Relaxed structures from a DFT study of the reaction O-Hf(NMe2)3* → O-Hf(NMe2)(NMeCH2)* + HNMe2 (hydrogen transfer between ligands; following O-H* + Hf(NMe2)4 → O-Hf(NMe2)3* + HNMe2; the grafted Hf is bonded to two O of the surface) on hydroxylated monoclinic HfO2(-111), with 2.3 terminal OH and 2.3 bridging OH per nm²

They can include metastable forms and reference structures, such as a clean host or a free molecule. Learned potentials proposed many of the starting structures, and made any amorphous part.

A slab (C4H22Hf37N2O78), relaxed in r2SCAN+rVV10 with the first 45 atoms held:
143
Lattice="11.8704 0 0 -4.9449 11.0328 0 0 0 27.5" pbc="T T F"
H 5.751 0.775 6.004
H 0.148 4.439 6
H 6.411 8.122 6.001
O 6.536 0.742 6.556
O 0.933 4.409 6.553
O 7.196 8.091 6.554
H 7.313 2.317 6.789
H 1.708 5.995 6.787
H -3.897 9.674 6.787
O 7.827 3.063 7.194
O 2.221 6.74 7.193
O -3.384 10.418 7.194
O 10.59 0.437 7.717
O 4.985 4.115 7.717
O -0.62 7.793 7.717
O 4.18 0.523 7.891
O -1.425 4.201 7.891
O 4.84 7.878 7.891
O 1.743 1.992 8.309
Hf 9.5 2.307 8.263
O 8.008 5.67 8.308
Hf 3.895 5.984 8.263
O 2.403 9.348 8.307
Hf -1.71 9.662 8.263
Hf 6.26 0.164 8.485
O 8.253 0.694 8.528
Hf 3.756 2.563 8.468
Hf 0.655 3.841 8.484
O 2.648 4.372 8.528
Hf -1.849 6.241 8.467
Hf 6.92 7.519 8.484
O -2.957 8.05 8.527
Hf 4.416 9.918 8.467
Hf 0.508 0.409 8.787
Hf 6.774 4.087 8.787
Hf 1.168 7.764 8.787
O 5.817 2.116 9.188
O 0.213 5.793 9.187
O 6.478 9.47 9.187
O -0.556 2.245 9.378
O 5.71 5.923 9.378
O 0.104 9.6 9.378
O 8.502 3.201 9.728
O 2.897 6.879 9.728
O -2.708 10.556 9.728
O 3.696 2.754 10.428
O -1.908 6.455 10.442
O 4.361 10.118 10.433
O 6.607 0.143 10.788
O 1.005 3.825 10.785
O 7.287 7.506 10.805
O 0.207 0.29 10.941
O 6.476 3.983 10.936
O 0.864 7.663 10.947
Hf 5.495 1.972 11.287
Hf -0.127 5.665 11.31
Hf 6.156 9.33 11.294
Hf -0.269 2.273 11.532
Hf 6.001 5.962 11.539
O 4.221 0.414 11.63
O -1.384 4.083 11.603
O 4.886 7.772 11.606
Hf 0.387 9.638 11.6
O 9.625 1.674 11.667
Hf 8.512 3.487 11.748
O 4.02 5.368 11.663
Hf 2.901 7.183 11.743
O -1.585 9.031 11.703
Hf -2.689 10.842 11.755
Hf 8.356 0.117 11.977
Hf 2.757 3.808 11.954
Hf -2.819 7.454 12.03
O 1.774 1.783 12.346
O 8.04 5.468 12.368
O 2.429 9.158 12.356
O 7.228 1.943 12.496
O 1.629 5.641 12.498
O -3.971 9.304 12.532
O 4.567 3.027 12.816
O 5.203 10.351 12.844
O -1.061 6.634 12.885
O -0.282 2.534 13.56
O 5.985 6.225 13.572
O 0.37 9.902 13.629
O 8.799 3.48 13.896
O 3.208 7.202 13.901
O 2.424 3.689 14.024
O -2.4 10.879 13.983
O 3.089 11.027 14.081
O -3.156 7.336 14.153
Hf 1.467 1.691 14.483
Hf 7.736 5.347 14.489
Hf 2.095 9.041 14.497
O 6.246 8.753 14.746
O 5.601 1.432 14.771
Hf 7.589 1.927 14.807
Hf 4.507 3.266 14.764
O 0.01 5.026 14.793
Hf 2 5.595 14.772
Hf -3.681 9.305 14.771
Hf 5.124 10.57 14.804
Hf -1.081 6.779 14.937
O 0.213 0.104 14.968
Hf -1.269 3.416 15.037
O 6.521 3.789 15.006
Hf 4.987 7.153 15.023
O 0.928 7.417 15.008
Hf -0.616 10.943 15.183
O 9.663 1.557 15.428
O 4.067 5.27 15.401
O -1.451 8.913 15.402
O 3.261 1.794 15.481
O 9.499 5.23 15.538
O 3.917 9.013 15.566
O 0.422 2.674 16.091
O 6.683 6.397 16.104
O 1.149 10.069 16.095
H 0.958 3.428 16.468
H 7.196 7.125 16.507
H 1.658 10.794 16.537
O 7.328 1.365 16.75
O 1.782 4.881 16.691
O -3.732 8.823 16.764
H 2.612 4.787 17.166
H 8.131 1.336 17.277
N -0.977 6.943 17.409
Hf -1.908 8.873 17.381
H 4.598 0.619 17.548
H 2.837 0.858 17.547
H 0.631 8.356 17.504
C 3.619 0.088 17.581
H 1.113 6.677 17.714
H -0.769 4.901 17.948
H -2.44 5.502 17.906
C 0.33 7.4 17.951
C -1.415 5.764 18.162
N -1.473 10.267 18.745
H 0.282 7.525 19.04
H -1.352 5.945 19.243
H 2.466 0.637 19.95
C -1.666 10.93 20.006
H 4.183 0.432 20.324
H -1.916 10.205 20.783

A slab (C4H22Hf37N2O78), relaxed in r2SCAN+rVV10 with the first 45 atoms held:
143
Lattice="11.8704 0 0 -4.9449 11.0328 0 0 0 27.5" pbc="T T F"
H 5.751 0.775 6.004
H 0.148 4.439 6
H 6.411 8.122 6.001
O 6.536 0.742 6.556
O 0.933 4.409 6.553
O 7.196 8.091 6.554
H 7.313 2.317 6.789
H 1.708 5.995 6.787
H -3.897 9.674 6.787
O 7.827 3.063 7.194
O 2.221 6.74 7.193
O -3.384 10.418 7.194
O 10.59 0.437 7.717
O 4.985 4.115 7.717
O -0.62 7.793 7.717
O 4.18 0.523 7.891
O -1.425 4.201 7.891
O 4.84 7.878 7.891
O 1.743 1.992 8.309
Hf 9.5 2.307 8.263
O 8.008 5.67 8.308
Hf 3.895 5.984 8.263
O 2.403 9.348 8.307
Hf -1.71 9.662 8.263
Hf 6.26 0.164 8.485
O 8.253 0.694 8.528
Hf 3.756 2.563 8.468
Hf 0.655 3.841 8.484
O 2.648 4.372 8.528
Hf -1.849 6.241 8.467
Hf 6.92 7.519 8.484
O -2.957 8.05 8.527
Hf 4.416 9.918 8.467
Hf 0.508 0.409 8.787
Hf 6.774 4.087 8.787
Hf 1.168 7.764 8.787
O 5.817 2.116 9.188
O 0.213 5.793 9.187
O 6.478 9.47 9.187
O -0.556 2.245 9.378
O 5.71 5.923 9.378
O 0.104 9.6 9.378
O 8.502 3.201 9.728
O 2.897 6.879 9.728
O -2.708 10.556 9.728
O 3.696 2.752 10.426
O -1.907 6.459 10.441
O 4.361 10.124 10.434
O 6.609 0.141 10.789
O 1.005 3.825 10.783
O 7.288 7.509 10.805
O 0.206 0.29 10.942
O 6.476 3.983 10.936
O 0.864 7.663 10.946
Hf 5.498 1.97 11.285
Hf -0.127 5.664 11.311
Hf 6.154 9.331 11.294
Hf -0.269 2.275 11.533
Hf 6.002 5.964 11.538
O 4.223 0.413 11.629
O -1.386 4.084 11.596
O 4.885 7.771 11.6
Hf 0.388 9.638 11.601
O 9.626 1.675 11.675
Hf 8.511 3.487 11.749
O 4.021 5.366 11.665
Hf 2.902 7.18 11.741
O -1.583 9.032 11.706
Hf -2.688 10.842 11.755
Hf 8.355 0.119 11.986
Hf 2.756 3.806 11.95
Hf -2.82 7.455 12.03
O 1.776 1.781 12.344
O 8.04 5.472 12.365
O 2.431 9.156 12.355
O 7.228 1.944 12.497
O 1.629 5.64 12.496
O -3.97 9.305 12.532
O 4.565 3.018 12.811
O 5.197 10.345 12.848
O -1.06 6.633 12.884
O -0.269 2.555 13.556
O 5.99 6.234 13.571
O 0.376 9.906 13.635
O 8.799 3.493 13.898
O 3.212 7.199 13.897
O 2.429 3.69 14.02
O -2.392 10.879 13.982
O 3.077 11.021 14.096
O -3.151 7.34 14.154
Hf 1.467 1.693 14.48
Hf 7.74 5.35 14.488
Hf 2.107 9.032 14.489
O 5.607 1.439 14.804
Hf 7.61 1.938 14.821
Hf 4.507 3.27 14.753
O 0.013 5.026 14.795
Hf 2.001 5.594 14.771
O 6.252 8.75 14.756
Hf -3.678 9.306 14.772
Hf 5.125 10.567 14.808
Hf -1.077 6.777 14.936
O 0.219 0.103 14.956
Hf -1.268 3.414 15.042
O 6.514 3.799 14.988
Hf 4.99 7.152 15.027
O 0.932 7.416 15.009
Hf -0.613 10.948 15.179
O 9.683 1.538 15.36
O 4.069 5.268 15.403
O -1.44 8.914 15.408
O 3.261 1.796 15.481
O 9.504 5.234 15.539
O 3.916 9.002 15.567
O 0.425 2.671 16.09
O 6.684 6.392 16.109
O 1.162 10.061 16.104
H 0.96 3.424 16.47
H 7.196 7.119 16.514
H 1.707 10.708 16.589
O 1.786 4.878 16.69
O 7.47 1.617 16.805
O -3.723 8.829 16.767
H 2.618 4.789 17.163
H 6.682 1.884 17.286
N -0.981 6.942 17.417
Hf -1.899 8.873 17.381
H 4.618 0.619 17.547
H 0.637 8.343 17.512
C 3.634 0.092 17.586
H 2.862 0.871 17.561
H 1.107 6.662 17.73
H -2.45 5.504 17.905
H -0.782 4.899 17.955
C 0.328 7.391 17.962
C -1.426 5.764 18.167
N -1.448 10.268 18.745
H 0.279 7.52 19.05
H -1.368 5.942 19.248
H 2.536 0.644 19.979
C -1.605 10.927 20.013
H 4.259 0.416 20.314
H -1.845 10.202 20.794

A slab (C4H22Hf37N2O78), relaxed in r2SCAN+rVV10 with the first 45 atoms held:
143
Lattice="11.8704 0 0 -4.9449 11.0328 0 0 0 27.5" pbc="T T F"
H 5.751 0.775 6.004
H 0.148 4.439 6
H 6.411 8.122 6.001
O 6.536 0.742 6.556
O 0.933 4.409 6.553
O 7.196 8.091 6.554
H 7.313 2.317 6.789
H 1.708 5.995 6.787
H -3.897 9.674 6.787
O 7.827 3.063 7.194
O 2.221 6.74 7.193
O -3.384 10.418 7.194
O 10.59 0.437 7.717
O 4.985 4.115 7.717
O -0.62 7.793 7.717
O 4.18 0.523 7.891
O -1.425 4.201 7.891
O 4.84 7.878 7.891
O 1.743 1.992 8.309
Hf 9.5 2.307 8.263
O 8.008 5.67 8.308
Hf 3.895 5.984 8.263
O 2.403 9.348 8.307
Hf -1.71 9.662 8.263
Hf 6.26 0.164 8.485
O 8.253 0.694 8.528
Hf 3.756 2.563 8.468
Hf 0.655 3.841 8.484
O 2.648 4.372 8.528
Hf -1.849 6.241 8.467
Hf 6.92 7.519 8.484
O -2.957 8.05 8.527
Hf 4.416 9.918 8.467
Hf 0.508 0.409 8.787
Hf 6.774 4.087 8.787
Hf 1.168 7.764 8.787
O 5.817 2.116 9.188
O 0.213 5.793 9.187
O 6.478 9.47 9.187
O -0.556 2.245 9.378
O 5.71 5.923 9.378
O 0.104 9.6 9.378
O 8.502 3.201 9.728
O 2.897 6.879 9.728
O -2.708 10.556 9.728
O 3.699 2.76 10.429
O -1.91 6.453 10.44
O 4.36 10.114 10.432
O 6.607 0.145 10.787
O 1.006 3.822 10.788
O 7.288 7.506 10.807
O 0.208 0.291 10.941
O 6.475 3.981 10.937
O 0.864 7.664 10.947
Hf 5.495 1.975 11.287
Hf -0.13 5.668 11.32
Hf 6.158 9.327 11.292
Hf -0.268 2.275 11.535
Hf 6.004 5.963 11.541
O 4.221 0.416 11.618
O -1.385 4.08 11.602
O 4.886 7.772 11.61
Hf 0.384 9.639 11.596
O 9.622 1.674 11.663
Hf 8.513 3.489 11.747
O 4.023 5.365 11.665
Hf 2.902 7.179 11.742
O -1.585 9.035 11.704
Hf -2.687 10.846 11.751
Hf 8.358 0.119 11.971
Hf 2.757 3.807 11.958
Hf -2.809 7.446 12.035
O 1.777 1.786 12.347
O 8.038 5.466 12.369
O 2.422 9.159 12.355
O 7.226 1.944 12.501
O 1.637 5.637 12.493
O -3.966 9.306 12.528
O 4.564 3.017 12.829
O 5.204 10.357 12.838
O -1.066 6.633 12.88
O -0.282 2.522 13.563
O 5.984 6.217 13.575
O 0.36 9.922 13.632
O 8.802 3.483 13.893
O 3.209 7.204 13.901
O 2.427 3.678 14.04
O -2.391 10.894 13.979
O 3.089 11.027 14.075
O -3.162 7.325 14.161
Hf 1.47 1.698 14.48
Hf 7.74 5.345 14.495
Hf 2.099 9.045 14.483
O 0.008 5.018 14.746
O 6.24 8.754 14.726
Hf -3.675 9.308 14.744
O 5.601 1.428 14.792
Hf 7.599 1.931 14.795
Hf 4.504 3.263 14.778
Hf 1.991 5.6 14.772
Hf 5.128 10.569 14.797
O 0.217 0.11 14.968
Hf -1.266 3.428 15.041
O 6.518 3.783 15.006
Hf -1.083 6.775 14.98
Hf 4.989 7.155 15.02
O 0.921 7.429 14.97
Hf -0.607 10.944 15.187
O 9.665 1.557 15.421
O 4.064 5.263 15.399
O -1.508 8.928 15.417
O 3.264 1.769 15.529
O 9.492 5.213 15.561
O 3.913 9.018 15.565
O 0.429 2.691 16.096
O 6.675 6.395 16.106
O 1.148 10.074 16.09
H 0.946 3.453 16.476
H 7.186 7.106 16.536
H 1.681 10.809 16.491
O 7.35 1.348 16.739
O 1.754 4.957 16.701
O -3.775 8.896 16.735
H 8.17 1.319 17.24
H 2.58 4.898 17.188
N -0.896 6.936 17.235
H 1.049 7.785 17.215
H 1.619 0.366 17.394
Hf -1.985 8.782 17.409
N -1.28 10.805 17.641
H 2.704 1.663 17.877
H -2.717 6.077 17.932
C 0.29 7.444 17.91
C 2.49 0.599 18.009
H 5.121 1.224 18.202
C -1.926 6.74 18.286
H 0.692 10.581 18.386
C 4.787 0.218 18.482
H 0.702 6.684 18.58
H 0.042 8.306 18.593
H 2.218 0.439 19.062
H -1.499 6.364 19.216
H 4.485 0.25 19.536
